Relaxed structures from a DFT study of these cases:
- an O vacancy with added 2 H near the interface of amorphous SiO2 on amorphous InGaZnO4 (model 2)
- an O vacancy near the interface of amorphous SiO2 on amorphous InGaZnO4 (model 2)

They can include metastable forms and reference structures, such as a clean host or a free molecule. Learned potentials proposed many of the starting structures, and made any amorphous part.

A periodic cell (Ga20H2In20O149Si35Zn20, charge +2), relaxed in r2SCAN:
246
Lattice="11 0 0 0 11 0 0 0 26.7144" pbc="T T T"
O 6.967 1.331 0.156
O 3.523 9.06 0.151
Zn 9.038 1.179 0.257
O 9.457 10.264 0.526
Zn 10.748 3.521 0.65
O 7.243 3.799 0.566
O 6.768 6.799 0.729
Zn 5.886 0.043 0.956
O 6.807 9.357 0.967
Zn 2.697 7.579 1.241
Ga 2.589 10.562 1.167
Zn 2.349 2.611 1.723
O 3.972 6.237 1.659
O 9.527 2.363 1.763
H 9.812 8.043 1.782
O 1.389 9.24 1.761
O 4.268 0.021 1.852
O 1 4.103 2.042
O 9.11 5.45 1.995
O 1.644 0.898 2.181
Zn 10.667 6.651 2.375
In 8.398 9.24 2.464
Zn 10.7 0.924 2.627
In 7.905 3.38 2.633
In 5.73 6.626 2.574
O 3.528 3.385 2.948
O 1.49 6.903 2.859
In 2.845 5.303 3.199
O 9.264 10.833 3.338
O 6.561 2.03 3.427
O 7.452 7.611 3.483
Ga 4.646 10.242 3.536
O 6.773 5.051 3.608
Ga 1.639 8.635 3.629
O 3.555 8.762 3.639
Ga 8.506 5.948 3.817
O 6.509 10.237 3.755
In 0.141 3.733 3.899
Zn 4.762 2.447 4.017
O 9.147 4.055 4.328
Zn 1.966 0.887 4.38
O 0.238 1.767 4.368
O 4.463 6.277 4.389
O 10.108 6.673 4.38
O 3.933 0.632 4.518
Ga 7.184 0.784 4.636
O 0.985 10.074 4.61
O 1.616 4.73 5.101
Zn 6.918 8.643 5.193
Zn 10.023 10.974 5.163
Ga 5.742 5.152 5.323
Ga 3.726 7.736 5.432
O 1.8 7.804 5.488
O 8.65 1.332 5.623
O 4.571 3.675 5.602
O 5.047 9.054 5.882
O 8.469 9.524 5.964
O 6.632 6.74 6.119
Ga 2.789 3.664 6.18
In 0.247 6.383 6.17
O 6.2 0.975 6.304
O 2.413 1.826 6.296
In 9.083 3.274 6.405
O 7.067 4.228 6.359
Ga 1.119 9.508 6.461
In 4.293 0.114 6.566
O 0.003 10.993 6.901
O 9.545 5.333 7
O 3.966 6.696 6.995
Zn 6.186 2.756 7.312
Ga 7.758 5.811 7.297
O 2.725 9.866 7.258
Zn 7.946 0.474 7.384
Ga 0.894 1.508 7.399
O 10.945 3.078 7.389
O 10.905 8.331 7.412
Zn 5.547 7.746 7.492
Ga 9.078 8.847 7.547
O 2.807 4.149 7.936
O 8.083 2.334 8.117
O 1.073 6.107 8.191
O 8.23 7.409 8.31
Ga 2.986 6.009 8.376
O 4.421 0.646 8.604
O 8.405 10.14 8.721
Zn 0.19 4.438 8.795
Zn 3.352 2.514 8.878
O 5.409 3.086 9.016
O 7.221 5.242 9.028
O 5.441 8.804 8.997
O 1.677 1.44 9.061
Ga 0.675 7.836 9.232
In 3.542 9.733 9.199
O 2.588 7.752 9.528
Ga 8.625 2.722 9.828
O 4.232 5.817 9.775
Ga 8.738 6.178 9.794
Ga 5.686 4.675 9.914
O 0.524 9.599 10.003
Zn 9.825 10.562 10.028
O 9.978 1.503 10.107
O 9.517 4.396 10.139
O 10.327 7.102 10.215
In 6.989 8.918 10.343
In 5.285 1.366 10.46
Ga 0.707 1.962 10.509
O 3.675 2.632 10.844
O 1.043 3.813 10.755
O 7.372 2.155 11.089
Ga 3.725 7.08 11.136
O 3.49 10.6 11.074
O 7.883 7.101 11.158
O 6.093 10.633 11.293
O 8.715 9.725 11.491
Ga 2.728 3.913 11.648
O 5.928 4.74 11.735
In 1.565 10.108 11.742
O 5.334 7.891 11.835
Zn 10.572 4.654 11.921
O 0.908 1.097 12.093
O 3.009 5.673 12.208
In 9.662 7.94 12.241
O 2.722 8.255 12.265
In 7.615 0.379 12.456
Zn 6.946 3.389 12.671
O 10.796 6.296 12.816
In 6.705 6.404 12.774
In 4.383 9.642 12.781
Zn 1.477 7.037 13.169
O 0.312 9.055 13.279
O 2.551 3.423 13.408
O 6.173 1.841 13.457
O 8.1 4.742 13.51
O 10.347 3.46 13.587
O 9.014 0.716 13.819
O 8.176 7.58 13.812
O 2.452 10.472 13.791
In 0.94 2.085 13.9
O 5.647 10.477 14.158
In 3.465 5.056 14.259
O 5.275 6.215 14.38
Si 1.143 9.84 14.477
Si 9.186 4.098 14.564
Si 5.621 0.992 14.74
O 0.181 0.062 14.981
O 2.175 6.491 15.059
Si 9.537 10.977 15.127
O 4.157 1.513 15.211
Si 8.175 8.102 15.346
O 8.976 9.49 15.314
O 8.305 3.022 15.399
O 4.028 8.231 15.587
O 1.648 2.454 15.734
O 9.865 5.01 15.739
Si 5.301 7.227 15.686
O 1.432 8.895 15.743
O 6.605 8.135 15.774
O 6.61 1.151 16.024
Si 2.527 7.753 16.039
Si 3.174 2.388 16.133
O 3.888 3.961 16.136
O 9.204 0.787 16.472
Si 7.999 1.855 16.47
O 8.876 7.229 16.491
O 5.089 6.207 16.927
Si 9.406 5.828 17.069
Si 4.657 4.729 17.407
O 2.56 7.497 17.617
O 3.191 1.923 17.668
O 5.926 3.877 17.836
O 8.241 5.063 17.893
O 7.993 2.415 17.98
O 10.565 6.156 18.15
O 0.768 0.754 18.41
Si 7.409 3.82 18.491
O 3.637 4.812 18.631
Si 2.042 1.743 18.784
Si 2.586 7.896 19.185
O 1.412 3.155 19.254
O 9.881 9.754 19.264
O 2.996 9.434 19.451
Si 10.873 0.03 19.565
Si 10.865 6.524 19.705
O 1.142 7.505 19.773
O 2.908 1.057 19.977
O 3.664 7.023 19.997
O 7.37 3.824 20.102
Si 3.8 5.43 20.127
O 9.938 1.108 20.365
O 9.701 7.398 20.443
O 0.128 5.121 20.499
Si 2.57 10.577 20.524
Si 1.269 3.973 20.641
Si 9.307 8.961 20.602
O 0.972 10.491 20.644
O 5.256 5.198 20.714
O 2.66 4.723 21.02
O 7.715 9.022 20.98
Si 6.499 4.411 21.33
Si 9.419 0.557 21.804
O 1.002 2.858 21.79
O 7.798 0.51 21.947
O 9.835 9.941 21.852
O 3.206 10.435 21.981
O 7.372 5.448 22.183
Si 7.268 9.981 22.235
O 5.905 3.231 22.264
O 5.679 9.86 22.348
O 10.071 1.476 22.963
Si 4.413 10.591 23.012
Si 0.487 2.239 23.17
O 4.844 1.1 23.38
O 9.607 4.902 23.419
O 8.849 7.323 23.374
Si 8.255 5.811 23.467
Si 5.316 2.614 23.607
O 7.864 9.657 23.734
O 1.412 1.198 24.038
O 3.981 3.382 24.196
O 0.499 3.438 24.255
O 0.93 5.981 24.302
Si 8.908 8.59 24.355
O 3.933 9.9 24.391
Si 10.783 4.846 24.495
O 6.461 2.749 24.771
O 7.476 5.596 24.846
O 3.216 7.351 24.831
O 10.368 9.082 24.777
Si 2.06 6.361 25.392
Si 4.033 8.648 25.384
O 5.612 8.277 25.493
Si 1.234 1.305 25.652
Si 3.483 3.531 25.719
O 8.246 8.17 25.844
O 2.765 4.966 25.94
O 10.222 4.864 26.045
O 10.812 1.798 26.252
O 2.384 2.388 26.266
O 1.599 10.843 26.276
Si 6.342 2.786 26.383
O 1.291 7.165 26.595
Si 6.781 8.156 26.565
In 0.296 9.111 26.578
H 8.884 9.785 26.616
O 4.759 3.135 26.689
In 8.298 5.53 26.702

A periodic cell (Ga20H2In20O149Si35Zn20), relaxed in r2SCAN:
246
Lattice="11 0 0 0 11 0 0 0 26.7144" pbc="T T T"
In 8.213 5.644 0.035
O 6.933 1.312 0.118
O 1.472 6.879 0.066
In 10.964 9.019 0.132
O 3.515 9.029 0.198
Zn 8.911 1.008 0.255
Zn 10.574 3.319 0.507
O 7.176 3.849 0.543
H 10.134 7.475 0.747
O 6.679 6.895 0.819
Zn 5.748 0.081 0.887
O 6.786 9.474 0.974
O 9.637 10.428 1.06
Ga 2.473 10.447 1.156
Zn 0.113 6.064 1.37
Zn 2.741 7.634 1.519
O 9.379 2.374 1.721
Zn 2.228 2.55 1.659
O 3.955 6.144 1.723
O 4.147 0.073 1.803
O 0.845 4.062 1.833
O 1.38 9.091 1.856
O 9.129 5.496 1.974
O 1.498 0.826 2.081
Zn 10.48 0.81 2.476
In 8.348 9.468 2.536
In 7.895 3.553 2.659
In 5.619 6.875 2.703
O 1.255 6.655 2.882
H 10.058 8.619 2.898
O 3.241 3.259 3.076
In 2.843 5.282 3.259
O 6.535 2.18 3.442
O 4.057 8.478 3.368
Ga 4.636 10.203 3.437
O 7.502 7.75 3.501
O 8.898 0.16 3.571
O 6.845 5.229 3.621
Ga 8.684 6.185 3.723
Ga 0.547 8.26 3.65
O 6.452 10.319 3.747
In 0.172 3.701 3.802
Zn 4.69 2.391 3.968
Zn 1.855 0.682 4.112
O 0.232 1.728 4.261
O 3.78 0.525 4.427
O 9.258 4.245 4.355
Ga 7.305 0.864 4.514
O 4.401 6.171 4.483
O 10.113 6.988 4.641
O 0.7 9.979 4.58
O 1.578 4.687 5.131
Zn 10.068 0.228 5.187
Zn 6.855 8.754 5.191
Ga 5.812 5.147 5.272
Ga 3.648 7.761 5.298
O 1.73 7.821 5.391
O 4.622 3.634 5.576
O 8.631 1.498 5.718
O 4.941 9.095 5.854
Ga 2.83 3.649 6.142
O 8.318 9.663 6.093
O 6.158 1.011 6.223
In 0.276 6.341 6.24
O 6.585 6.804 6.155
O 2.475 1.829 6.37
In 9.091 3.376 6.447
O 7.083 4.292 6.393
Ga 1.069 9.517 6.404
In 4.228 0.176 6.49
O 0.001 0.041 6.932
O 3.82 6.853 6.992
Zn 6.16 2.761 7.24
O 9.536 5.372 7.189
O 2.652 9.931 7.237
Zn 7.877 0.487 7.325
Ga 7.715 5.894 7.325
Ga 0.931 1.53 7.415
O 10.956 3.096 7.434
Zn 5.439 7.829 7.431
O 10.892 8.374 7.462
Ga 9.066 8.908 7.562
O 2.856 4.185 7.892
O 8.045 2.361 8.15
O 1.066 6.124 8.25
Ga 2.975 6.021 8.354
O 8.217 7.484 8.368
O 4.416 0.662 8.575
Zn 3.345 2.546 8.847
Zn 0.087 4.491 8.797
O 8.378 10.191 8.776
O 5.411 3.111 8.986
O 5.405 8.805 9.009
O 1.675 1.468 9.105
O 7.186 5.311 9.06
In 3.517 9.768 9.147
Ga 0.657 7.88 9.247
O 2.564 7.813 9.572
Ga 8.588 2.749 9.835
O 4.185 5.828 9.785
Ga 8.725 6.214 9.804
Ga 5.653 4.694 9.902
Zn 9.82 10.62 10.033
O 0.486 9.627 10.055
O 9.948 1.553 10.186
O 9.477 4.426 10.189
In 7.037 8.971 10.248
O 10.333 7.108 10.253
In 5.279 1.379 10.404
Ga 0.687 2.011 10.523
O 3.693 2.683 10.833
O 1.027 3.851 10.8
O 3.483 10.628 11.049
O 7.338 2.181 11.11
Ga 3.69 7.125 11.122
O 7.878 7.155 11.171
O 6.089 10.649 11.285
O 8.717 9.765 11.516
Ga 2.73 3.946 11.642
O 5.9 4.772 11.738
In 1.571 10.143 11.749
O 5.302 7.895 11.845
Zn 10.557 4.702 11.931
O 0.908 1.131 12.104
O 2.98 5.714 12.217
In 9.652 7.976 12.244
O 2.713 8.298 12.297
In 7.619 0.416 12.433
Zn 6.903 3.417 12.671
In 4.412 9.679 12.723
In 6.68 6.446 12.755
O 10.772 6.328 12.866
Zn 1.459 7.078 13.166
O 0.304 9.083 13.306
O 2.573 3.447 13.415
O 6.174 1.859 13.487
O 8.069 4.756 13.536
O 10.332 3.481 13.606
O 8.978 0.727 13.85
O 8.158 7.596 13.831
O 2.438 10.527 13.803
In 0.945 2.12 13.893
In 3.461 5.099 14.249
O 5.608 10.489 14.18
O 5.275 6.236 14.407
Si 1.141 9.876 14.487
Si 9.163 4.109 14.574
Si 5.608 1.004 14.752
O 0.166 0.085 15.005
O 2.17 6.521 15.075
Si 9.524 10.989 15.144
O 4.151 1.545 15.232
O 8.973 9.499 15.346
O 8.29 3.033 15.421
Si 8.17 8.112 15.362
O 4.031 8.248 15.638
O 1.631 2.486 15.737
Si 5.299 7.242 15.714
O 9.846 5.013 15.76
O 6.606 8.147 15.816
O 1.445 8.936 15.761
O 6.592 1.154 16.047
Si 3.157 2.418 16.139
Si 2.522 7.778 16.055
O 3.864 3.992 16.155
O 9.187 0.794 16.495
Si 7.982 1.862 16.484
O 8.876 7.24 16.509
O 5.087 6.221 16.959
Si 9.391 5.834 17.084
Si 4.644 4.742 17.424
O 2.536 7.502 17.635
O 3.16 1.94 17.672
O 5.912 3.88 17.842
O 8.219 5.077 17.908
O 7.979 2.425 17.996
O 10.548 6.15 18.175
O 0.751 0.748 18.433
Si 7.391 3.829 18.504
O 3.641 4.809 18.664
Si 2.025 1.74 18.798
Si 2.574 7.888 19.205
O 1.397 3.146 19.289
O 9.888 9.729 19.295
O 2.978 9.427 19.474
Si 10.859 0.022 19.593
Si 10.856 6.512 19.731
O 1.135 7.489 19.798
O 2.91 1.05 19.973
O 3.654 7.016 20.016
O 7.349 3.838 20.113
Si 3.795 5.423 20.164
O 9.902 1.095 20.368
O 0.117 5.108 20.518
O 9.702 7.385 20.479
Si 2.567 10.581 20.545
Si 9.306 8.948 20.642
Si 1.253 3.958 20.681
O 0.969 10.507 20.672
O 5.245 5.202 20.772
O 2.647 4.713 21.045
O 7.716 8.984 21.007
Si 6.498 4.404 21.37
Si 9.364 0.554 21.811
O 0.97 2.852 21.828
O 7.742 0.47 21.918
O 9.822 9.951 21.87
O 3.224 10.452 21.987
O 7.394 5.427 22.213
O 5.9 3.191 22.256
Si 7.24 9.936 22.265
O 5.654 9.728 22.351
O 9.985 1.512 22.949
Si 4.425 10.508 23.041
Si 0.421 2.228 23.204
O 4.989 0.98 23.387
O 9.658 5.002 23.432
O 8.798 7.384 23.413
Si 8.267 5.85 23.502
Si 5.35 2.528 23.604
O 7.835 9.697 23.769
O 1.326 1.137 24.015
O 3.949 3.178 24.16
O 0.433 3.421 24.288
O 1.006 5.939 24.394
Si 8.861 8.633 24.448
O 3.865 9.834 24.39
Si 10.799 4.872 24.542
O 6.474 2.773 24.758
O 7.482 5.569 24.858
O 3.271 7.266 24.901
O 10.295 9.157 24.888
Si 4.007 8.615 25.44
Si 2.175 6.229 25.493
O 5.605 8.345 25.521
Si 1.143 1.13 25.64
Si 3.462 3.328 25.69
O 2.854 4.792 25.9
O 8.172 8.121 25.87
O 10.195 4.886 26.081
O 10.7 1.657 26.164
O 2.317 2.234 26.233
O 1.485 10.682 26.26
Si 6.344 2.781 26.378
Si 6.747 8.237 26.632
O 4.729 2.953 26.667

A periodic cell (Ga20H2In20O149Si35Zn20), relaxed in r2SCAN:
246
Lattice="11 0 0 0 11 0 0 0 26.7144" pbc="T T T"
O 1.486 6.967 -0.001
In 0.128 9.034 0.046
Zn 8.979 0.904 0.224
O 6.978 1.202 0.229
O 3.55 9.081 0.175
Zn 10.594 3.348 0.506
O 7.165 3.763 0.51
O 6.797 6.86 0.733
H 10.191 7.552 0.922
O 7.065 9.407 1.141
O 9.838 10.395 1.081
Ga 2.603 10.577 1.125
Zn 2.799 7.676 1.377
Zn 0.129 6.174 1.479
Zn 6.144 0.104 1.593
O 9.412 2.29 1.63
Zn 2.18 2.693 1.702
O 4.065 6.292 1.72
O 1.465 9.217 1.765
O 0.801 4.184 1.873
O 9.088 5.338 1.921
O 4.256 10.985 1.898
O 1.603 0.921 2.095
Zn 10.57 0.864 2.442
In 7.848 3.319 2.559
In 5.83 6.7 2.598
In 8.775 9.219 2.571
O 1.451 6.809 2.833
O 3.401 3.409 2.933
O 6.483 1.893 3.269
In 2.925 5.378 3.27
H 10.344 8.514 3.313
O 7.616 7.585 3.518
O 8.867 0.048 3.551
O 6.752 5.055 3.589
Ga 1.249 8.584 3.578
Ga 4.434 10.199 3.593
Ga 8.6 5.889 3.686
O 3.312 8.755 3.707
O 6.293 10.197 3.75
Zn 4.713 2.422 3.915
In 0.039 3.986 3.861
Zn 1.88 0.942 4.196
O 0.202 1.917 4.179
O 8.992 3.891 4.285
O 10.268 6.12 4.423
O 4.479 6.362 4.438
O 3.793 0.685 4.498
Ga 7.273 0.692 4.518
O 0.879 10.183 4.603
Zn 10.134 0.372 5.093
O 1.66 4.743 5.113
Zn 6.812 8.667 5.132
Ga 5.754 5.178 5.283
Ga 3.563 7.812 5.4
O 4.579 3.681 5.515
O 1.6 7.864 5.492
O 8.575 1.395 5.713
O 4.917 9.104 5.878
Ga 2.81 3.673 6.142
O 8.223 9.574 6.085
O 6.125 0.998 6.237
In 0.239 6.368 6.222
O 6.564 6.789 6.17
O 2.398 1.862 6.362
In 8.996 3.322 6.396
O 7.013 4.287 6.415
Ga 1.005 9.581 6.431
In 4.191 0.194 6.527
O 10.931 0.086 6.917
O 3.793 6.828 7.004
O 9.479 5.363 7.184
Zn 7.839 0.45 7.322
Zn 6.133 2.737 7.264
O 2.614 9.93 7.256
Ga 0.868 1.57 7.425
O 10.877 3.115 7.377
Ga 7.663 5.86 7.359
Zn 5.426 7.831 7.436
O 10.806 8.392 7.459
Ga 8.977 8.885 7.574
O 2.843 4.191 7.897
O 8.013 2.345 8.14
O 1.01 6.127 8.235
Ga 2.922 6.021 8.376
O 8.143 7.465 8.403
O 4.36 0.665 8.597
Zn 10.922 4.54 8.705
O 8.325 10.184 8.782
Zn 3.298 2.562 8.873
O 5.373 3.098 8.999
O 5.357 8.791 9.024
O 1.618 1.506 9.106
O 7.148 5.28 9.095
Ga 0.604 7.879 9.239
In 3.474 9.755 9.162
O 2.515 7.791 9.563
Ga 8.548 2.745 9.827
O 4.151 5.826 9.795
Ga 8.674 6.211 9.832
Ga 5.604 4.676 9.928
O 0.459 9.632 10.037
Zn 9.784 10.616 10.022
O 9.909 1.55 10.184
O 9.448 4.421 10.182
O 10.286 7.114 10.255
In 6.986 8.96 10.27
In 5.237 1.371 10.419
Ga 0.639 2.029 10.543
O 3.669 2.693 10.849
O 0.998 3.846 10.855
O 7.306 2.181 11.106
Ga 3.662 7.119 11.13
O 3.448 10.628 11.056
O 7.84 7.152 11.196
O 6.056 10.646 11.294
O 8.687 9.76 11.511
Ga 2.696 3.94 11.672
In 1.532 10.146 11.746
O 5.861 4.767 11.763
Zn 10.539 4.703 11.937
O 5.271 7.895 11.857
O 0.877 1.131 12.115
O 2.956 5.711 12.235
In 9.62 7.979 12.257
O 2.675 8.296 12.282
In 7.596 0.414 12.431
Zn 6.888 3.415 12.676
In 4.372 9.678 12.739
In 6.652 6.441 12.776
O 10.74 6.332 12.867
Zn 1.436 7.064 13.16
O 0.279 9.089 13.302
O 2.568 3.439 13.443
O 6.174 1.851 13.489
O 8.053 4.75 13.543
O 10.317 3.475 13.614
O 8.133 7.594 13.844
O 2.424 10.514 13.803
O 8.958 0.705 13.85
In 0.931 2.119 13.911
O 5.588 10.486 14.179
In 3.453 5.099 14.261
O 5.262 6.242 14.423
Si 1.123 9.871 14.487
Si 9.151 4.107 14.582
Si 5.602 0.999 14.753
O 0.155 0.087 15.002
O 2.148 6.52 15.06
Si 9.514 10.977 15.144
O 4.149 1.559 15.22
O 8.285 3.03 15.436
Si 8.148 8.111 15.375
O 8.982 9.48 15.358
O 4.005 8.255 15.626
Si 5.281 7.26 15.722
O 1.63 2.477 15.756
O 9.842 5.02 15.756
O 6.582 8.175 15.819
O 1.418 8.928 15.76
O 6.587 1.143 16.048
Si 2.498 7.772 16.044
Si 3.161 2.424 16.141
O 3.856 4.006 16.163
O 9.18 0.782 16.494
Si 7.976 1.849 16.489
O 8.823 7.22 16.525
O 5.072 6.244 16.97
Si 9.402 5.835 17.09
Si 4.667 4.748 17.42
O 2.524 7.469 17.617
O 3.2 1.937 17.67
O 5.963 3.897 17.762
O 7.979 2.399 18.005
O 8.282 5.049 17.954
O 10.579 6.191 18.145
O 0.787 0.763 18.419
Si 7.406 3.813 18.499
O 3.717 4.78 18.699
Si 2.065 1.744 18.797
Si 2.598 7.883 19.179
O 1.451 3.16 19.273
O 9.912 9.747 19.271
O 2.995 9.429 19.404
Si 10.892 0.032 19.573
Si 10.882 6.524 19.711
O 1.172 7.484 19.803
O 2.942 1.043 19.972
O 3.7 7.029 19.979
O 7.301 3.81 20.099
Si 3.834 5.441 20.182
O 9.949 1.113 20.353
O 0.127 5.108 20.478
O 9.733 7.402 20.458
Si 2.599 10.559 20.509
Si 9.341 8.967 20.624
O 1.001 10.493 20.641
Si 1.281 3.978 20.659
O 5.261 5.237 20.848
O 2.655 4.757 21.041
O 7.756 9.007 21.001
Si 6.533 4.423 21.386
Si 9.413 0.575 21.796
O 1.006 2.864 21.797
O 9.867 9.97 21.849
O 7.792 0.497 21.908
O 3.262 10.357 21.938
O 7.508 5.441 22.142
O 5.974 3.236 22.323
Si 7.302 9.962 22.265
O 5.72 9.755 22.36
O 10.037 1.528 22.935
Si 4.448 10.504 23.002
Si 0.474 2.246 23.182
O 4.907 1.022 23.276
O 9.776 5.066 23.386
Si 8.357 5.864 23.446
O 8.843 7.412 23.38
Si 5.368 2.518 23.616
O 7.924 9.73 23.761
O 1.387 1.163 23.99
O 4.012 3.237 24.197
O 0.497 3.44 24.26
O 1.137 5.936 24.369
Si 8.944 8.648 24.423
O 3.928 9.825 24.359
Si 10.895 4.902 24.516
O 6.496 2.587 24.79
O 7.55 5.529 24.778
O 10.402 9.144 24.836
O 3.431 7.269 24.951
Si 2.275 6.263 25.488
Si 4.129 8.663 25.457
Si 1.192 1.189 25.617
O 5.732 8.491 25.617
Si 3.513 3.358 25.728
O 8.294 8.147 25.856
O 2.942 4.841 25.978
O 10.264 4.912 26.041
O 10.73 1.673 26.124
O 2.311 2.319 26.225
O 1.585 10.757 26.241
Si 6.352 2.617 26.407
O 4.75 2.882 26.69
In 8.24 5.521 26.679
Si 6.91 8.294 26.684

A periodic cell (Ga20H2In20O149Si35Zn20), relaxed in r2SCAN:
246
Lattice="11 0 0 0 11 0 0 0 26.7144" pbc="T T T"
In 8.226 5.478 0.015
O 1.348 6.914 0
In 0.071 8.892 0.023
O 6.844 1.249 0.088
O 3.469 9.041 0.104
Zn 8.881 1.072 0.269
Zn 10.609 3.318 0.555
O 7.142 3.755 0.562
O 9.2 10.168 0.627
O 6.736 6.778 0.709
Zn 5.634 0.002 0.779
O 6.544 9.318 0.918
H 10.122 7.628 1.01
Ga 2.43 10.555 1.146
Zn 2.748 7.616 1.319
Zn 0.065 6.143 1.621
O 9.381 2.289 1.717
Zn 2.209 2.669 1.686
O 4.003 6.252 1.712
O 4.113 0.022 1.817
O 1.364 9.175 1.791
O 0.81 4.159 1.851
O 9.135 5.464 1.956
O 1.519 0.937 2.082
In 8.08 9.486 2.492
In 5.763 6.712 2.614
Zn 10.627 0.974 2.65
In 7.913 3.459 2.697
O 1.428 6.815 2.885
O 3.347 3.41 2.959
In 2.931 5.389 3.338
O 6.501 2.135 3.439
O 7.486 7.724 3.448
O 9.322 10.782 3.361
Ga 4.549 10.252 3.501
O 6.854 5.164 3.627
Ga 1.509 8.555 3.663
O 3.48 8.759 3.654
O 6.433 10.336 3.738
Ga 8.673 6.096 3.752
In 0.229 3.815 3.891
Zn 4.672 2.495 3.951
O 0.246 1.832 4.348
O 9.224 4.157 4.332
Zn 1.915 0.88 4.372
O 3.878 0.664 4.483
O 4.52 6.351 4.45
O 10.016 6.932 4.617
O 0.947 10.075 4.621
Ga 7.067 0.898 4.674
O 1.665 4.777 5.165
Zn 6.925 8.649 5.239
Zn 9.97 10.958 5.191
Ga 5.816 5.182 5.314
O 4.591 3.722 5.548
O 1.787 7.823 5.519
Ga 3.713 7.802 5.469
O 8.611 1.372 5.575
O 5.046 9.106 5.897
O 8.392 9.626 6.076
Ga 2.832 3.675 6.2
In 0.236 6.396 6.202
O 6.655 6.779 6.177
O 6.151 1.025 6.344
O 2.445 1.828 6.344
In 9.113 3.287 6.372
O 7.097 4.252 6.389
Ga 1.096 9.519 6.471
In 4.228 0.181 6.561
O 10.982 0.017 6.916
O 3.941 6.776 7.049
O 9.569 5.305 7.197
Ga 7.769 5.825 7.346
O 2.699 9.892 7.278
Zn 7.928 0.456 7.364
Ga 0.906 1.512 7.425
Zn 6.211 2.789 7.353
O 10.949 3.067 7.401
Zn 5.545 7.785 7.518
O 10.904 8.363 7.484
Ga 9.082 8.865 7.594
O 2.879 4.156 7.953
O 8.106 2.322 8.116
O 1.086 6.126 8.245
Ga 2.989 6.005 8.4
O 8.226 7.44 8.376
O 4.407 0.66 8.63
Zn 0.017 4.524 8.706
O 8.402 10.158 8.788
Zn 3.35 2.521 8.909
O 5.44 8.815 9.049
O 1.668 1.447 9.103
O 5.438 3.084 9.066
O 7.205 5.27 9.083
In 3.541 9.746 9.206
Ga 0.685 7.844 9.271
O 2.597 7.78 9.594
Ga 8.618 2.733 9.827
O 4.214 5.814 9.823
Ga 8.734 6.196 9.836
Ga 5.672 4.681 9.955
Zn 9.865 10.583 10.036
O 0.54 9.606 10.059
O 9.964 1.522 10.179
O 9.502 4.408 10.185
O 10.34 7.103 10.273
In 7.047 8.957 10.32
In 5.272 1.347 10.481
Ga 0.697 2.003 10.537
O 3.686 2.652 10.88
O 1.043 3.823 10.851
O 7.378 2.177 11.115
O 3.518 10.626 11.1
Ga 3.715 7.109 11.156
O 7.894 7.133 11.205
O 6.126 10.633 11.349
O 8.763 9.75 11.531
Ga 2.735 3.931 11.68
O 5.904 4.756 11.791
In 1.592 10.133 11.779
Zn 10.587 4.69 11.934
O 5.326 7.881 11.88
O 0.908 1.111 12.119
O 2.99 5.704 12.244
In 9.676 7.958 12.273
O 2.734 8.288 12.322
In 7.698 0.429 12.423
Zn 6.925 3.395 12.688
In 6.702 6.429 12.795
In 4.434 9.661 12.773
O 10.789 6.308 12.888
Zn 1.475 7.064 13.185
O 0.323 9.068 13.34
O 6.217 1.816 13.492
O 2.596 3.438 13.455
O 10.343 3.462 13.617
O 8.08 4.743 13.558
O 2.453 10.516 13.836
O 9.011 0.723 13.886
In 0.961 2.11 13.905
O 8.176 7.593 13.862
O 5.608 10.456 14.244
In 3.489 5.1 14.261
O 5.296 6.242 14.442
Si 1.159 9.864 14.52
Si 9.18 4.094 14.584
Si 5.635 0.981 14.765
O 0.188 0.072 15.046
O 2.188 6.512 15.094
O 4.179 1.551 15.219
Si 9.549 10.98 15.178
O 8.309 3.024 15.445
Si 8.185 8.11 15.391
O 8.993 9.493 15.384
Si 5.317 7.245 15.749
O 4.044 8.243 15.681
O 1.65 2.468 15.755
O 9.865 5.003 15.764
O 1.459 8.925 15.797
O 6.625 8.148 15.855
O 6.608 1.147 16.068
Si 3.184 2.415 16.127
Si 2.533 7.763 16.078
O 3.894 3.987 16.154
O 9.205 0.785 16.529
Si 7.997 1.851 16.501
O 8.89 7.23 16.534
O 5.11 6.218 16.992
Si 9.409 5.818 17.086
Si 4.654 4.737 17.431
O 3.201 1.935 17.663
O 2.535 7.469 17.657
O 5.915 3.88 17.881
O 8.241 5.064 17.921
O 7.984 2.415 18.014
O 10.581 6.124 18.163
O 0.775 0.724 18.371
Si 7.405 3.822 18.515
O 3.613 4.803 18.642
Si 2.035 1.729 18.752
O 1.384 3.128 19.239
Si 2.571 7.866 19.219
O 9.896 9.704 19.213
Si 10.861 0.004 19.513
O 2.981 9.405 19.476
Si 10.859 6.487 19.719
O 1.131 7.472 19.82
O 2.899 1.042 19.947
O 3.642 6.992 20.041
O 7.375 3.828 20.127
Si 3.77 5.395 20.146
O 9.893 1.079 20.273
O 9.684 7.365 20.433
O 0.105 5.08 20.51
Si 2.548 10.576 20.516
Si 1.24 3.923 20.64
Si 9.291 8.931 20.552
O 0.949 10.497 20.621
O 5.223 5.15 20.729
O 7.693 8.976 20.899
O 2.629 4.673 21.026
Si 6.477 4.383 21.351
Si 9.34 0.544 21.707
O 7.717 0.471 21.799
O 0.963 2.791 21.766
O 9.791 9.939 21.784
O 3.182 10.464 21.972
Si 7.222 9.939 22.145
O 5.891 3.171 22.245
O 7.312 5.442 22.208
O 5.634 9.757 22.258
O 9.947 1.486 22.865
Si 4.414 10.516 22.985
Si 0.391 2.178 23.134
O 4.955 0.984 23.377
O 9.566 4.926 23.394
O 8.779 7.348 23.364
Si 8.213 5.829 23.478
Si 5.316 2.533 23.59
O 7.836 9.692 23.643
O 1.26 1.083 23.979
O 3.915 3.205 24.127
O 0.404 3.377 24.209
O 0.891 5.909 24.34
Si 8.836 8.624 24.347
O 3.894 9.813 24.334
Si 10.721 4.796 24.488
O 6.429 2.769 24.758
O 3.113 7.28 24.814
O 10.286 9.081 24.83
O 7.45 5.61 24.856
Si 2.054 6.22 25.424
O 5.505 8.135 25.424
Si 3.944 8.572 25.355
Si 1.087 1.137 25.604
Si 3.399 3.343 25.651
O 8.094 8.26 25.793
O 2.773 4.812 25.866
O 10.149 4.792 26.027
O 10.649 1.656 26.151
O 2.261 2.24 26.161
O 1.421 10.688 26.249
Si 6.272 2.733 26.376
Si 6.653 8.115 26.528
O 4.66 2.967 26.638
H 8.697 9.668 26.669
